Relaxed structures from a DFT study of the aqueous equilibrium [As(OH)3] + C6H6O2 ⇌ [As(C6H4O2)(OH)] + 2 H2O; ligand, in any protonation state: catecholate

They can include metastable forms and fragments. Learned potentials proposed many of the starting structures.

A dissolved species (1 As, 6 C, 5 H and 3 O atoms, singlet), relaxed in B3LYP-D4 in a continuum of water:
15
pbc="F F F"
As 0.527 0.411 2.947
O 1.5 0.636 1.382
C 0.718 0.432 0.277
C 1.195 0.42 -1.031
C 0.279 0.215 -2.074
C -1.081 0.024 -1.805
C -1.558 0.034 -0.485
C -0.648 0.24 0.547
O -0.982 0.284 1.874
H 2.259 0.57 -1.226
H 0.637 0.204 -3.106
H -1.784 -0.135 -2.626
H -2.616 -0.113 -0.258
O 0.823 -1.347 3.199
H 0.733 -1.874 2.384

A dissolved species (1 As, 6 C, 7 H and 4 O atoms, singlet), relaxed in B3LYP-D4 in a continuum of water:
18
pbc="F F F"
As -0.004 -2.388 -1.208
O -1.854 0.654 -0.677
C -0.683 0.923 -0.038
C -0.321 2.261 0.168
C 0.866 2.583 0.83
C 1.71 1.569 1.295
C 1.353 0.232 1.102
C 0.16 -0.1 0.452
O -0.229 -1.415 0.348
H -0.987 3.043 -0.207
H 1.132 3.633 0.977
H 2.642 1.815 1.809
H 1.988 -0.581 1.464
O -1.634 -1.857 -1.835
O -0.689 -3.871 -0.454
H -1.877 -0.273 -1.009
H -1.601 -1.745 -2.801
H 0.029 -4.483 -0.217

A dissolved species (1 As, 6 C, 5 H and 3 O atoms, singlet), relaxed in B3LYP-D4 in a continuum of water:
15
pbc="F F F"
As -0.182 -1.825 -2.27
O 0.045 0 -2.054
C -0.084 0.368 -0.742
C 0.132 1.656 -0.262
C -0.053 1.897 1.108
C -0.442 0.866 1.97
C -0.658 -0.433 1.483
C -0.478 -0.668 0.123
O -0.67 -1.879 -0.484
H 0.435 2.451 -0.947
H 0.11 2.904 1.501
H -0.582 1.068 3.035
H -0.963 -1.247 2.142
O 1.554 -2.245 -1.978
H 1.836 -2.913 -2.627

A dissolved species with 12 outer waters (1 As, 6 C, 29 H and 15 O atoms, singlet), relaxed in B3LYP-D4 in a continuum of water:
51
pbc="F F F"
As -1.275 0.547 -1.214
O -0.929 2.163 -0.381
C -1.291 2.123 0.942
C -0.964 3.102 1.872
C -1.401 2.934 3.195
C -2.147 1.81 3.565
C -2.474 0.824 2.622
C -2.04 0.995 1.312
O -2.29 0.111 0.294
H -0.38 3.973 1.568
H -1.153 3.693 3.941
H -2.479 1.692 4.599
H -3.053 -0.061 2.895
O 0.258 -0.164 -0.606
H 0.471 -1.062 -0.998
O 0.986 -2.605 -1.4
H 0.113 -2.962 -1.697
H 1.067 -2.895 -0.463
O 2.668 1.136 -0.907
H 2.37 2.031 -1.201
H 1.81 0.686 -0.729
O 3.525 0.894 1.687
H 3.55 1.76 2.121
H 3.294 1.086 0.743
O 2.732 -0.93 -2.865
H 2.86 -0.178 -2.245
H 2.214 -1.583 -2.348
O 0.803 -2.992 1.342
H 1.03 -2.105 1.726
H 1.136 -3.656 1.964
O 1.32 3.443 -1.61
H 1.048 3.237 -2.538
H 0.56 3.135 -1.078
O -1.619 -3.321 -1.879
H -1.832 -3.155 -0.928
H -1.845 -4.25 -2.034
O 0.514 2.764 -4.155
H -0.425 2.98 -4.261
H 0.562 1.779 -4.249
O 0.679 0.048 -4.388
H 0.835 -0.223 -5.306
H 1.448 -0.315 -3.877
O -1.909 -2.642 0.788
H -2.004 -1.673 0.67
H -0.966 -2.783 1.038
O 1.079 -0.402 2.067
H 1.966 0.026 2.04
H 0.692 -0.192 1.19
O -3.398 -3.111 3.086
H -2.861 -2.764 3.813
H -2.854 -2.95 2.279

A dissolved species with 12 outer waters (1 As, 6 C, 31 H and 16 O atoms, singlet), relaxed in B3LYP-D4 in a continuum of water:
54
pbc="F F F"
As 1.948 0.819 -1.141
O 1.69 2.26 0.006
C 2.694 2.342 0.935
C 2.686 3.198 2.03
C 3.789 3.177 2.898
C 4.864 2.312 2.667
C 4.866 1.448 1.56
C 3.773 1.474 0.699
O 3.647 0.69 -0.415
H 1.838 3.864 2.198
H 3.8 3.842 3.765
H 5.714 2.304 3.353
H 5.698 0.768 1.367
O 1.216 -0.387 -0.026
O -1.225 0.304 -2.526
H 0.589 -1.018 -0.487
H -0.875 -0.513 -2.123
H -2.122 0.047 -2.828
O -2.442 -3.132 -2.835
H -1.715 -2.799 -2.258
H -2.01 -3.382 -3.666
O -3.771 -0.77 -2.996
H -3.39 -1.686 -3.025
H -4.386 -0.703 -3.742
O -2.354 -1.618 0.929
H -1.819 -0.904 1.35
H -3.07 -1.122 0.47
O -4.194 0.052 -0.4
H -3.593 0.824 -0.34
H -4.132 -0.236 -1.341
O 3.072 -3.793 1.02
H 2.938 -2.915 1.46
H 3.861 -3.68 0.469
O 0.855 -4.368 -0.487
H 1.166 -4.819 -1.286
H 1.676 -4.163 0.03
O -0.553 -2.122 -1.039
H -0.048 -2.956 -0.843
H -1.222 -2.021 -0.308
O -2.037 1.863 -0.4
H -1.563 2.727 -0.404
H -1.67 1.357 -1.166
O -0.396 4.083 -0.243
H -0.267 4.602 -1.052
H 0.404 3.518 -0.173
O 2.513 -1.381 2.183
H 3.274 -0.808 2.363
H 2.059 -0.962 1.415
O -0.808 0.578 1.726
H 0.009 0.295 1.268
H -1.278 1.095 1.028
O -6.773 0.609 0.399
H -5.852 0.441 0.085
H -7.075 1.368 -0.121
